Relaxed point defects in Ni2GaO4 (Fd-3m)

Each is one defect in a periodic cell, named by the atoms that it adds and removes. Nearby atoms may have rearranged, and its site needn't be the most stable one. Unless it was free, the lattice is the bulk crystal's, which may come from another functional.

One O vacancy (Ga12Ni24O47, net moment 36 μB), relaxed in r2SCAN:
83
Lattice="8.1908 4.0954 -4.0954 4.0954 -8.1908 -4.0954 -8.1908 4.0954 -4.0954" pbc="T T T"
O 4.232 0.132 -10.276
Ni -0.015 -2.05 -10.225
O 6.176 -2.024 -10.196
O 2.05 2.07 -10.18
Ga 3.104 -1.002 -9.211
O 6.184 -0.007 -8.362
O 4.101 2.08 -8.362
O 8.079 -2.013 -8.253
O 6.079 -4.072 -8.163
O 4.202 -2.087 -8.162
Ni 6.14 -2.056 -8.215
O -0.165 -2.003 -8.183
O -2.03 -0.162 -8.188
Ni -0.009 0.001 -8.204
Ni 8.192 -0.013 -8.197
O 2.013 0.084 -8.165
Ni 2.044 2.037 -8.222
O 2.087 3.987 -8.248
Ni 4.077 4.09 -8.194
O -0.071 6.171 -8.222
O -2.085 -3.964 -8.061
Ni -2.075 -2.066 -8.135
O 0.003 1.998 -8.12
Ga 0.997 -3.061 -7.16
Ga 9.162 -3.091 -7.168
Ga -3.073 0.998 -7.151
Ga 5.141 1.035 -7.203
Ga 1.012 5.08 -7.17
O 2.016 1.99 -6.254
Ni -2.065 -4.054 -6.168
O 4.186 -4.056 -6.196
Ni -4.054 -2.069 -6.167
O 6.104 -2.112 -6.216
Ni 4.106 -2.047 -6.151
Ni 2.082 0.002 -6.167
O 0.072 0.084 -6.206
O 8.208 0.079 -6.195
Ni -0.005 2.058 -6.161
O 4.169 4.119 -6.206
O -4.049 4.178 -6.171
O -2.094 6.128 -6.167
O 6.182 -6.094 -6.093
O 8.074 -4.174 -6.096
O -0.156 -4.105 -6.113
Ni 6.134 -4.112 -6.143
O 2.108 -1.993 -6.115
O -4.117 -0.161 -6.106
O 4.085 -0.049 -6.121
Ni 10.234 -0.02 -6.149
Ni 8.2 2.038 -6.125
O -2.021 2.089 -6.08
O 6.221 2.109 -6.113
O -0.081 4.012 -6.09
Ni -2.062 4.103 -6.13
Ni 6.133 4.103 -6.124
Ni 4.077 6.142 -6.149
Ga 3.096 -5.11 -5.106
Ga 7.146 -1.008 -5.115
Ga -5.112 3.093 -5.098
Ga 3.078 3.058 -5.133
Ga -0.831 -0.822 -4.929
O 2.126 -0.051 -4.166
O -0.06 2.066 -4.185
Ni 2.075 -2.058 -4.092
O 4.068 -1.993 -4.139
Ni 4.099 -0.001 -4.101
O 4.16 1.972 -4.058
Ni -2.061 2.068 -4.084
Ni 6.138 2.054 -4.083
O 6.166 4.028 -4.13
O -2.003 4.063 -4.138
Ni -0.001 4.088 -4.099
Ni 8.174 4.078 -4.108
O 4.218 -6.182 -3.969
O 2.011 -4.052 -4.042
O 0.08 -2.1 -4.047
O -2.115 0.071 -4.037
O 6.065 0.072 -4.021
O -4.054 2.007 -4.033
Ga 1.043 1.029 -3.082
O 1.986 -2.081 -2.061
O -2.08 1.995 -2.069
O -0.059 -0.074 -2.031
